Relaxed crystal structures

BiCrO3 (C2/c), relaxed in PBE:
{"group": "C2/c", "cell": {"a": 9.556, "b": 5.524, "c": 9.678, "beta": 108.93}, "sites": [["Bi", "8f", 0.1333, 0.2122, 0.6311], ["Cr", "4c", 0.25, 0.25, 0], ["Cr", "4e", 0, 0.242, 0.25], ["O", "8f", 0.0853, 0.2013, 0.0856], ["O", "8f", 0.1461, 0.0194, 0.8434], ["O", "8f", 0.1524, 0.4772, 0.3646]]}

HgCr2O4 (Fd-3m), relaxed in PBE:
{"group": "Fd-3m", "origin": 2, "cell": {"a": 8.759}, "sites": [["Hg", "8a", 0.125, 0.125, 0.125], ["Cr", "16d", 0.5, 0.5, 0.5], ["O", "32e", 0.2715, 0.2715, 0.2715]]}

K3Cr4O8 (R-3m), relaxed in PBE:
{"group": "R-3m", "cell": {"a": 6.034, "c": 18.249}, "sites": [["K", "9e", 0.5, 0, 0], ["Cr", "3b", 0, 0, 0.5], ["Cr", "9d", 0.5, 0, 0.5], ["O", "6c", 0, 0, 0.2221], ["O", "18h", 0.4997, 0.5003, 0.2207]]}

CrSbO4 (Cmmm), relaxed in PBE:
{"group": "Cmmm", "cell": {"a": 6.462, "b": 6.632, "c": 3.116}, "sites": [["Cr", "2a", 0, 0, 0], ["Sb", "2c", 0.5, 0, 0.5], ["O", "4h", 0.192, 0, 0.5], ["O", "4i", 0, 0.3034, 0]]}

KCr2O4 (P21/m), relaxed in PBE:
{"group": "P2_1/m", "cell": {"a": 5.094, "b": 5.879, "c": 6.545, "beta": 104.06}, "sites": [["K", "2e", 0.2068, 0.25, 0.5041], ["Cr", "2e", -0.0034, 0.25, -0.0074], ["Cr", "2b", 0.5, 0, 0], ["O", "2e", 0.3779, 0.25, 0.1505], ["O", "2e", 0.6171, 0.25, 0.8438], ["O", "4f", 0.8836, 0.0016, 0.1585]]}

RbCr2O4 (P21/m), relaxed in PBE:
{"group": "P2_1/m", "cell": {"a": 5.106, "b": 5.892, "c": 6.842, "beta": 103.38}, "sites": [["Rb", "2e", 0.2135, 0.25, 0.504], ["Cr", "2e", -0.0026, 0.25, -0.0061], ["Cr", "2b", 0.5, 0, 0], ["O", "2e", 0.377, 0.25, 0.1438], ["O", "2e", 0.621, 0.25, 0.8514], ["O", "4f", 0.8806, 0.0014, 0.1503]]}

CrPO4 (Cmcm), relaxed in PBE:
{"group": "Cmcm", "cell": {"a": 5.223, "b": 7.907, "c": 6.172}, "sites": [["Cr", "4a", 0, 0, 0], ["P", "4c", 0, 0.3466, 0.25], ["O", "8g", 0.2454, 0.4673, 0.25], ["O", "8f", 0, 0.2433, 0.0425]]}
